Relaxed structures from a DFT study of tBuOH adsorbed on fluorinated monoclinic HfO2(-111), with 18.3 F per nm²

They can include metastable forms and reference structures, such as a clean host or a free molecule. Learned potentials proposed many of the starting structures, and made any amorphous part.

A slab (C4F48H10Hf36O49), relaxed in r2SCAN+rVV10 with the first 48 atoms held:
147
Lattice="11.8704 0 0 -4.9449 11.0328 0 0 0 32" pbc="T T F"
F 9.338 1.95 5.002
F 3.736 5.632 5
F -1.868 9.308 5
F 0.893 5.012 5.549
F 6.496 1.331 5.55
F 7.156 8.689 5.55
F 2.478 2.905 5.79
F 8.741 6.584 5.793
F 3.136 10.257 5.793
F -0.059 2.375 5.91
F 6.208 6.051 5.912
F 0.603 9.726 5.913
F 7.902 3.656 6.112
F 2.297 7.333 6.113
F -3.308 11.009 6.113
F 10.588 0.273 6.436
F 4.982 3.952 6.436
F -0.624 7.63 6.437
O 4.238 0.622 6.831
Hf 9.644 2.478 6.787
O -1.368 4.301 6.831
Hf 4.039 6.155 6.787
O 4.898 7.978 6.832
Hf -1.566 9.832 6.787
Hf 6.326 0.195 7.047
Hf 0.721 3.875 7.045
Hf 6.986 7.552 7.046
Hf 3.796 2.488 7.232
Hf -1.809 6.166 7.234
Hf 4.457 9.844 7.234
F 8.348 0.873 7.5
F 2.743 4.551 7.499
F -2.862 8.229 7.502
Hf 0.484 0.349 7.714
Hf 6.749 4.027 7.713
Hf 1.143 7.705 7.713
F 1.806 2.053 7.871
O 5.873 2.157 7.941
F 8.072 5.729 7.873
O 0.267 5.835 7.941
F 2.467 9.407 7.875
O 6.533 9.512 7.942
O -0.677 2.062 8.205
O 5.588 5.74 8.205
O -0.017 9.419 8.206
O 8.494 3.226 8.455
O 2.889 6.904 8.455
O -2.716 10.583 8.455
O 3.814 2.902 9.172
O -1.789 6.605 9.163
O 4.468 10.261 9.196
O 6.622 0.2 9.526
O 0.998 3.885 9.48
O 7.258 7.572 9.496
O 0.208 0.255 9.822
O 6.481 3.918 9.816
O 0.876 7.613 9.819
Hf 5.494 1.974 10.112
Hf -0.111 5.655 10.095
Hf 6.155 9.345 10.137
O -1.409 4.098 10.226
O 4.21 0.423 10.269
Hf -0.291 2.321 10.295
Hf 5.975 5.991 10.271
O 4.872 7.774 10.288
Hf 0.386 9.677 10.325
Hf 8.541 3.468 10.483
O 4.019 5.363 10.501
Hf 2.923 7.149 10.498
Hf -2.675 10.832 10.513
O 9.631 1.679 10.551
O -1.561 9.048 10.553
Hf 2.762 3.801 10.714
Hf -2.845 7.49 10.708
Hf 8.382 0.084 10.779
O 1.759 1.859 10.975
O 8.027 5.526 10.958
O 2.435 9.183 11.037
O 1.627 5.579 11.337
O -3.946 9.278 11.346
O 7.249 1.891 11.379
O -1.194 6.501 11.634
O 4.461 2.885 11.656
O 5.088 10.191 11.723
O -0.231 2.69 12.331
O 5.981 6.159 12.324
O 0.456 10.002 12.367
O 2.614 0.076 12.612
O 8.857 3.704 12.585
O 3.264 7.298 12.587
O -3.254 7.291 12.824
F 0.14 0.122 12.94
O 2.376 3.645 12.854
Hf 7.748 5.439 13.042
F 0.741 7.426 12.955
O 3.037 10.935 12.971
Hf 1.472 1.799 13.06
Hf 2.133 9.065 13.146
F 6.419 3.709 13.175
F 6.251 8.524 13.309
F 5.489 1.353 13.449
F -0.115 5.002 13.425
Hf 7.642 1.935 13.541
Hf 1.959 5.657 13.613
Hf -1.236 6.995 13.615
O 9.672 1.533 13.747
Hf 4.383 3.326 13.671
Hf -3.612 9.294 13.695
O -1.543 8.91 13.786
Hf 5.162 10.653 13.764
O 3.97 5.234 13.974
Hf 4.903 6.992 13.971
Hf -1.399 3.369 14.057
Hf -0.73 10.734 14.067
F 4.016 9 14.236
F 3.172 1.824 14.383
F -2.4 5.446 14.352
F 0.312 2.141 14.681
F 6.665 5.931 14.668
F 1.017 9.596 14.728
F 2.404 7.277 14.794
F 8.377 3.325 14.892
F -2.781 10.699 14.944
F 6.696 10.106 14.974
F 7.211 1.093 15.237
F 1.698 4.631 15.197
F -0.195 6.783 15.217
F -3.585 8.077 15.186
F 5.275 3.163 15.352
H 8.575 0.486 15.774
F 4.986 7.315 15.84
O 4.467 11.009 15.843
F 4.51 0.178 15.872
F -1.124 3.754 15.882
H 3.435 8.745 16.941
H 5.945 9.038 17.098
H 2.358 10.141 17.2
C 4.469 10.609 17.31
H 6.623 10.647 17.436
C 3.295 9.668 17.502
C 5.795 9.969 17.638
H 8.276 1.362 17.779
H 10.038 1.581 17.829
C 9.223 0.89 18.049
H 3.212 9.41 18.559
H 5.794 9.742 18.706
H 9.208 0.7 19.123

A slab (C4F48H10Hf36O49), relaxed in r2SCAN+rVV10 with the first 48 atoms held:
147
Lattice="11.8704 0 0 -4.9449 11.0328 0 0 0 32" pbc="T T F"
F 9.338 1.95 5.002
F 3.736 5.632 5
F -1.868 9.308 5
F 0.893 5.012 5.549
F 6.496 1.331 5.55
F 7.156 8.689 5.55
F 2.478 2.905 5.79
F 8.741 6.584 5.793
F 3.136 10.257 5.793
F -0.059 2.375 5.91
F 6.208 6.051 5.912
F 0.603 9.726 5.913
F 7.902 3.656 6.112
F 2.297 7.333 6.113
F -3.308 11.009 6.113
F 10.588 0.273 6.436
F 4.982 3.952 6.436
F -0.624 7.63 6.437
O 4.238 0.622 6.831
Hf 9.644 2.478 6.787
O -1.368 4.301 6.831
Hf 4.039 6.155 6.787
O 4.898 7.978 6.832
Hf -1.566 9.832 6.787
Hf 6.326 0.195 7.047
Hf 0.721 3.875 7.045
Hf 6.986 7.552 7.046
Hf 3.796 2.488 7.232
Hf -1.809 6.166 7.234
Hf 4.457 9.844 7.234
F 8.348 0.873 7.5
F 2.743 4.551 7.499
F -2.862 8.229 7.502
Hf 0.484 0.349 7.714
Hf 6.749 4.027 7.713
Hf 1.143 7.705 7.713
F 1.806 2.053 7.871
O 5.873 2.157 7.941
F 8.072 5.729 7.873
O 0.267 5.835 7.941
F 2.467 9.407 7.875
O 6.533 9.512 7.942
O -0.677 2.062 8.205
O 5.588 5.74 8.205
O -0.017 9.419 8.206
O 8.494 3.226 8.455
O 2.889 6.904 8.455
O -2.716 10.583 8.455
O 3.81 2.91 9.19
O -1.793 6.583 9.175
O 4.476 10.276 9.164
O 6.596 0.213 9.488
O 1.012 3.887 9.518
O 7.265 7.556 9.481
O 0.213 0.255 9.818
O 6.473 3.93 9.821
O 0.876 7.6 9.816
Hf 5.489 1.986 10.136
Hf -0.116 5.656 10.111
Hf 6.17 9.326 10.086
O 4.863 7.779 10.244
O 4.21 0.417 10.284
Hf -0.278 2.325 10.311
O -1.4 4.1 10.267
Hf 5.977 5.993 10.294
Hf 0.366 9.669 10.279
O 9.646 1.687 10.549
Hf 8.532 3.468 10.513
O 4.024 5.364 10.54
Hf 2.936 7.155 10.484
O -1.584 9.039 10.506
Hf -2.685 10.82 10.508
Hf 8.353 0.134 10.7
Hf -2.845 7.482 10.729
Hf 2.779 3.775 10.764
O 1.769 1.841 11.005
O 8.033 5.525 10.979
O 2.42 9.209 10.97
O 7.258 1.908 11.339
O -3.974 9.252 11.337
O 1.644 5.581 11.371
O 5.083 10.196 11.624
O 4.422 2.836 11.72
O -1.147 6.559 11.661
O 6.024 6.309 12.328
O 0.377 9.855 12.336
O -0.215 2.648 12.357
O 8.881 3.714 12.623
O 3.25 7.39 12.592
O -2.338 11.013 12.584
O 3.033 10.967 12.829
F 0.125 0.086 12.91
O 2.37 3.596 12.941
F 6.417 3.766 12.935
O -3.246 7.308 12.86
Hf 1.492 1.738 13.097
Hf 7.739 5.454 13.058
Hf 2.136 9.127 13.062
F 0.808 7.387 13.177
F 5.576 1.17 13.33
F 6.143 8.6 13.322
F -0.112 5.021 13.449
Hf 2.031 5.618 13.536
Hf 5.08 10.643 13.564
Hf 7.603 1.913 13.717
O 4.057 5.197 13.738
Hf -1.233 6.99 13.675
Hf -3.696 9.311 13.708
O 9.695 1.503 13.85
Hf 4.513 3.289 13.764
Hf 4.866 7.021 14.044
O -1.648 8.895 13.956
Hf -0.741 10.667 13.995
Hf -1.379 3.351 14.064
F 3.328 1.675 14.254
F -2.432 5.473 14.38
F 3.904 9.143 14.356
F 0.38 2.186 14.71
F 6.565 5.776 14.676
F 1.037 9.576 14.68
F 2.787 7.002 14.895
F -3.024 10.847 14.862
F 6.051 2.761 14.98
F 8.457 3.305 14.965
F 6.37 10.261 15.023
F 7.585 0.705 15.207
F 1.62 4.759 15.229
F 7.997 8.162 15.214
F -0.334 6.83 15.354
F 4.413 0.042 15.84
H 2.997 4.18 15.775
O 3.84 3.682 15.85
F -1.05 3.836 15.861
F 5.179 7.456 15.855
H 2.841 1.413 16.966
H 5.344 1.741 17.124
H 1.742 2.796 17.209
C 3.846 3.295 17.318
H 6 3.364 17.444
C 2.685 2.338 17.518
C 5.181 2.676 17.655
H 2.685 5.069 17.771
H 4.444 5.31 17.824
C 3.637 4.611 18.047
H 2.605 2.09 18.578
H 5.184 2.462 18.725
H 3.621 4.429 19.123

A slab (C4F48H10Hf36O49), relaxed in r2SCAN+rVV10 with the first 48 atoms held:
147
Lattice="11.8704 0 0 -4.9449 11.0328 0 0 0 32" pbc="T T F"
F 9.338 1.95 5.002
F 3.736 5.632 5
F -1.868 9.308 5
F 0.893 5.012 5.549
F 6.496 1.331 5.55
F 7.156 8.689 5.55
F 2.478 2.905 5.79
F 8.741 6.584 5.793
F 3.136 10.257 5.793
F -0.059 2.375 5.91
F 6.208 6.051 5.912
F 0.603 9.726 5.913
F 7.902 3.656 6.112
F 2.297 7.333 6.113
F -3.308 11.009 6.113
F 10.588 0.273 6.436
F 4.982 3.952 6.436
F -0.624 7.63 6.437
O 4.238 0.622 6.831
Hf 9.644 2.478 6.787
O -1.368 4.301 6.831
Hf 4.039 6.155 6.787
O 4.898 7.978 6.832
Hf -1.566 9.832 6.787
Hf 6.326 0.195 7.047
Hf 0.721 3.875 7.045
Hf 6.986 7.552 7.046
Hf 3.796 2.488 7.232
Hf -1.809 6.166 7.234
Hf 4.457 9.844 7.234
F 8.348 0.873 7.5
F 2.743 4.551 7.499
F -2.862 8.229 7.502
Hf 0.484 0.349 7.714
Hf 6.749 4.027 7.713
Hf 1.143 7.705 7.713
F 1.806 2.053 7.871
O 5.873 2.157 7.941
F 8.072 5.729 7.873
O 0.267 5.835 7.941
F 2.467 9.407 7.875
O 6.533 9.512 7.942
O -0.677 2.062 8.205
O 5.588 5.74 8.205
O -0.017 9.419 8.206
O 8.494 3.226 8.455
O 2.889 6.904 8.455
O -2.716 10.583 8.455
O 3.813 2.902 9.175
O -1.789 6.601 9.161
O 4.468 10.264 9.195
O 6.62 0.207 9.524
O 0.999 3.88 9.48
O 7.254 7.57 9.487
O 0.208 0.254 9.821
O 6.482 3.918 9.817
O 0.874 7.612 9.817
Hf 5.491 1.977 10.114
Hf -0.099 5.649 10.086
Hf 6.149 9.344 10.137
O -1.405 4.1 10.241
O 4.208 0.422 10.271
Hf -0.289 2.316 10.29
Hf 5.97 5.991 10.273
O 4.871 7.773 10.287
Hf 0.386 9.68 10.32
O 9.627 1.683 10.539
Hf 8.541 3.471 10.485
O 4.019 5.362 10.499
Hf 2.919 7.146 10.506
Hf -2.676 10.826 10.512
O -1.562 9.044 10.552
Hf 2.761 3.805 10.726
Hf -2.858 7.492 10.695
Hf 8.383 0.092 10.776
O 1.768 1.849 10.975
O 8.025 5.532 10.961
O 2.431 9.192 11.022
O 1.629 5.576 11.335
O -3.952 9.27 11.338
O 7.25 1.897 11.384
O -1.194 6.514 11.62
O 4.462 2.888 11.663
O 5.089 10.195 11.725
O -0.24 2.635 12.323
O 5.974 6.155 12.329
O 0.451 10.004 12.366
O 2.616 0.046 12.619
O 8.854 3.715 12.591
O 3.269 7.326 12.581
O -3.242 7.293 12.822
O 2.359 3.634 12.856
F 0.764 7.443 12.895
F 0.151 0.086 12.966
Hf 7.741 5.448 13.048
O 3.036 10.937 12.962
Hf 1.476 1.781 13.055
Hf 2.146 9.075 13.126
F 6.419 3.705 13.198
F -0.126 4.934 13.316
F 6.243 8.516 13.319
F 5.489 1.349 13.457
Hf 7.636 1.928 13.554
Hf -1.203 6.974 13.563
O 9.668 1.525 13.724
Hf 4.37 3.325 13.677
Hf 1.903 5.647 13.686
Hf -3.614 9.27 13.716
O -1.528 8.87 13.843
Hf 5.167 10.65 13.77
Hf -1.401 3.353 14.029
O 3.941 5.229 13.963
Hf 4.872 6.988 13.982
Hf -0.725 10.715 14.063
F -2.376 5.465 14.347
F 4.005 9.021 14.263
F 3.171 1.806 14.379
F 0.302 2.119 14.671
F 6.657 5.923 14.671
F 1.023 9.559 14.721
F 2.486 7.243 14.813
F 8.403 3.306 14.906
F 0.051 6.602 15.035
F 6.683 10.079 15.002
F -2.782 10.678 14.956
F 7.222 1.055 15.236
F 1.717 4.519 15.207
F 8.255 8.062 15.206
F 5.259 3.159 15.361
F -1.081 3.816 15.835
F 4.979 7.284 15.848
F 4.521 0.162 15.866
H 8.551 0.386 15.862
O 4.499 11.016 15.872
H 0.087 0.411 16.887
H 10.944 1.853 17.121
H 5.987 9.128 17.179
C 4.935 11.012 17.33
C 11.126 0.83 17.45
H 4.275 8.972 17.588
C 5.169 9.576 17.738
H 8.53 1.623 17.75
H 7.801 0.012 17.944
C 8.713 0.597 18.079
H 11.419 0.864 18.501
H 5.428 9.555 18.798
H 8.945 0.621 19.144

A slab (C4F48H10Hf36O49), relaxed in r2SCAN+rVV10 with the first 48 atoms held:
147
Lattice="11.8704 0 0 -4.9449 11.0328 0 0 0 32" pbc="T T F"
F 9.338 1.95 5.002
F 3.736 5.632 5
F -1.868 9.308 5
F 0.893 5.012 5.549
F 6.496 1.331 5.55
F 7.156 8.689 5.55
F 2.478 2.905 5.79
F 8.741 6.584 5.793
F 3.136 10.257 5.793
F -0.059 2.375 5.91
F 6.208 6.051 5.912
F 0.603 9.726 5.913
F 7.902 3.656 6.112
F 2.297 7.333 6.113
F -3.308 11.009 6.113
F 10.588 0.273 6.436
F 4.982 3.952 6.436
F -0.624 7.63 6.437
O 4.238 0.622 6.831
Hf 9.644 2.478 6.787
O -1.368 4.301 6.831
Hf 4.039 6.155 6.787
O 4.898 7.978 6.832
Hf -1.566 9.832 6.787
Hf 6.326 0.195 7.047
Hf 0.721 3.875 7.045
Hf 6.986 7.552 7.046
Hf 3.796 2.488 7.232
Hf -1.809 6.166 7.234
Hf 4.457 9.844 7.234
F 8.348 0.873 7.5
F 2.743 4.551 7.499
F -2.862 8.229 7.502
Hf 0.484 0.349 7.714
Hf 6.749 4.027 7.713
Hf 1.143 7.705 7.713
F 1.806 2.053 7.871
O 5.873 2.157 7.941
F 8.072 5.729 7.873
O 0.267 5.835 7.941
F 2.467 9.407 7.875
O 6.533 9.512 7.942
O -0.677 2.062 8.205
O 5.588 5.74 8.205
O -0.017 9.419 8.206
O 8.494 3.226 8.455
O 2.889 6.904 8.455
O -2.716 10.583 8.455
O 3.814 2.901 9.173
O -1.788 6.607 9.161
O 4.467 10.261 9.197
O 6.624 0.2 9.529
O 0.998 3.885 9.479
O 7.257 7.573 9.495
O 0.208 0.256 9.821
O 6.481 3.915 9.816
O 0.876 7.614 9.819
Hf 5.497 1.974 10.115
Hf -0.113 5.656 10.095
Hf 6.154 9.347 10.138
O -1.411 4.098 10.224
O 4.212 0.423 10.269
Hf -0.291 2.321 10.291
Hf 5.974 5.991 10.268
O 4.873 7.775 10.292
Hf 0.388 9.678 10.328
O 9.631 1.678 10.549
Hf 8.541 3.465 10.484
O 4.017 5.364 10.497
Hf 2.922 7.151 10.499
Hf -2.674 10.834 10.512
O -1.56 9.049 10.554
Hf 2.763 3.801 10.712
Hf -2.846 7.492 10.705
Hf 8.383 0.082 10.785
O 1.759 1.86 10.973
O 8.027 5.527 10.951
O 2.435 9.182 11.045
O 1.626 5.58 11.335
O -3.947 9.282 11.346
O 7.251 1.887 11.388
O -1.202 6.498 11.632
O 4.465 2.887 11.658
O 5.093 10.196 11.726
O -0.23 2.691 12.327
O 5.976 6.146 12.32
O 0.457 10.004 12.37
O 2.613 0.08 12.609
O 8.857 3.708 12.586
O 3.263 7.297 12.589
O -3.259 7.295 12.819
O 2.375 3.644 12.851
F 0.728 7.429 12.942
F 0.14 0.116 12.967
Hf 7.747 5.44 13.033
O 3.041 10.927 12.983
Hf 1.474 1.801 13.059
F 6.426 3.705 13.192
Hf 2.127 9.058 13.159
F 6.249 8.518 13.3
F -0.117 5.01 13.418
F 5.489 1.354 13.456
Hf 7.644 1.925 13.559
Hf 1.958 5.662 13.604
Hf -1.244 7 13.614
O 9.679 1.535 13.733
Hf 4.383 3.329 13.672
Hf -3.619 9.293 13.694
O -1.551 8.916 13.784
Hf 5.156 10.655 13.769
Hf -1.399 3.375 14.04
O 3.965 5.236 13.963
Hf 4.905 6.991 13.969
Hf -0.735 10.737 14.066
F -2.409 5.449 14.344
F 4.017 8.996 14.251
F 3.171 1.827 14.382
F 0.313 2.155 14.677
F 6.675 5.948 14.662
F 1.008 9.606 14.733
F 2.359 7.301 14.777
F 8.392 3.306 14.905
F -2.807 10.71 14.938
F 6.672 10.071 14.994
F 7.213 1.065 15.242
F 1.697 4.644 15.193
F -0.219 6.792 15.222
F -3.581 8.076 15.186
F 5.269 3.162 15.356
F 4.923 7.231 15.844
F 4.482 0.172 15.876
H 8.533 0.369 15.861
F -1.108 3.802 15.857
O 4.476 10.989 15.865
H 0.066 0.398 16.881
H 10.911 1.832 17.121
H 5.983 9.106 17.16
C 4.917 10.981 17.324
C 11.101 0.809 17.445
H 4.271 8.935 17.571
H 8.498 1.577 17.749
C 5.162 9.545 17.722
H 2.839 10.992 17.941
C 8.69 0.553 18.076
H 11.394 0.841 18.496
H 5.424 9.518 18.781
H 8.924 0.577 19.14
